Relaxed point defects in Ru2Sc (Fd-3m)

Each is one defect in a periodic cell, named by the atoms that it adds and removes. Nearby atoms may have rearranged, and its site needn't be the most stable one. Unless it was free, the lattice is the bulk crystal's, which may come from another functional.

One Sc vacancy (Ru32Sc15, net moment 8.3 μB), relaxed in r2SCAN:
47
Lattice="7.2945 0 -7.2945 -7.2945 -7.2945 0 0 7.2945 -7.2945" pbc="T T T"
Ru 1.821 1.821 -14.582
Ru 3.65 3.65 -14.582
Ru 1.821 0.007 -12.768
Ru 0.007 1.821 -12.768
Ru 5.464 3.65 -12.768
Ru 3.65 5.464 -12.768
Sc -0.912 -0.912 -11.84
Ru 3.65 0.007 -10.939
Ru 5.464 1.821 -10.939
Ru 0.007 3.65 -10.939
Ru 1.821 5.464 -10.939
Sc 1.014 1.014 -10.132
Sc 4.457 4.457 -10.132
Ru -0.004 -1.82 -9.114
Ru -1.82 -0.004 -9.114
Ru 3.65 1.821 -9.125
Ru 1.821 3.65 -9.125
Sc -0.912 -4.545 -8.206
Sc -4.545 -0.912 -8.206
Sc 2.722 -0.912 -8.206
Sc -0.912 2.722 -8.206
Ru -3.649 -3.649 -7.287
Ru -1.82 -1.82 -7.298
Ru -0.004 -0.004 -7.298
Ru 1.826 1.826 -7.287
Sc 4.56 0.911 -6.384
Sc 0.911 4.56 -6.384
Sc 1.014 -2.838 -6.28
Sc -2.838 1.014 -6.28
Ru -1.831 -3.649 -5.469
Ru -3.649 -1.831 -5.469
Ru 1.826 0.008 -5.469
Ru 0.008 1.826 -5.469
Sc -4.559 -4.559 -4.559
Sc -0.912 -0.912 -4.573
Ru -3.649 -7.287 -3.649
Ru -1.831 -5.469 -3.649
Ru -7.287 -3.649 -3.649
Ru -5.469 -1.831 -3.649
Sc -2.734 -2.734 -2.734
Sc 0.911 0.911 -2.734
Ru -3.649 -5.469 -1.831
Ru -5.469 -3.649 -1.831
Ru -0.007 -1.816 -1.816
Ru -1.816 -0.007 -1.816
Ru -1.816 -1.816 -0.007
Ru -0.007 -0.007 -0.007

One Ru vacancy (Ru31Sc16, net moment 4.6 μB), relaxed in r2SCAN:
47
Lattice="7.2945 0 -7.2945 -7.2945 -7.2945 0 0 7.2945 -7.2945" pbc="T T T"
Ru 5.523 5.523 -14.582
Sc 2.739 2.739 -11.85
Sc -0.911 -0.911 -11.837
Ru 1.818 -1.818 -10.949
Ru -1.818 1.818 -10.949
Sc 0.914 0.914 -10.034
Sc 4.558 4.558 -10.031
Ru 1.818 -3.654 -9.112
Ru 0.003 -1.821 -9.115
Ru -1.821 0.003 -9.115
Ru 5.523 0.007 -9.066
Ru -3.654 1.818 -9.112
Ru 3.654 1.818 -9.113
Ru 1.818 3.654 -9.113
Ru 0.007 5.523 -9.066
Sc -0.911 -4.542 -8.205
Sc -4.542 -0.911 -8.205
Sc 2.739 -0.914 -8.209
Sc -0.914 2.739 -8.209
Ru -1.821 -1.821 -7.292
Ru 0 0 -7.294
Ru 1.821 1.821 -7.297
Ru 3.647 3.647 -7.294
Sc 0.914 -2.739 -6.38
Sc -2.739 0.914 -6.38
Sc 4.542 0.911 -6.384
Sc 0.911 4.542 -6.384
Ru -0.007 -5.523 -5.523
Ru -1.818 -3.654 -5.476
Ru -3.654 -1.818 -5.476
Ru 3.654 -1.818 -5.477
Ru -5.523 -0.007 -5.523
Ru 1.821 -0.003 -5.474
Ru -0.003 1.821 -5.474
Ru -1.818 3.654 -5.477
Sc -4.558 -4.558 -4.558
Sc -0.914 -0.914 -4.555
Ru 0 -3.647 -3.647
Ru 1.818 -1.818 -3.64
Ru -3.647 0 -3.647
Ru 3.647 0 -3.647
Ru -1.818 1.818 -3.64
Ru 0 3.647 -3.647
Sc 0.911 0.911 -2.752
Sc -2.739 -2.739 -2.739
Ru -5.523 -5.523 -0.007
Ru -3.647 -3.647 0
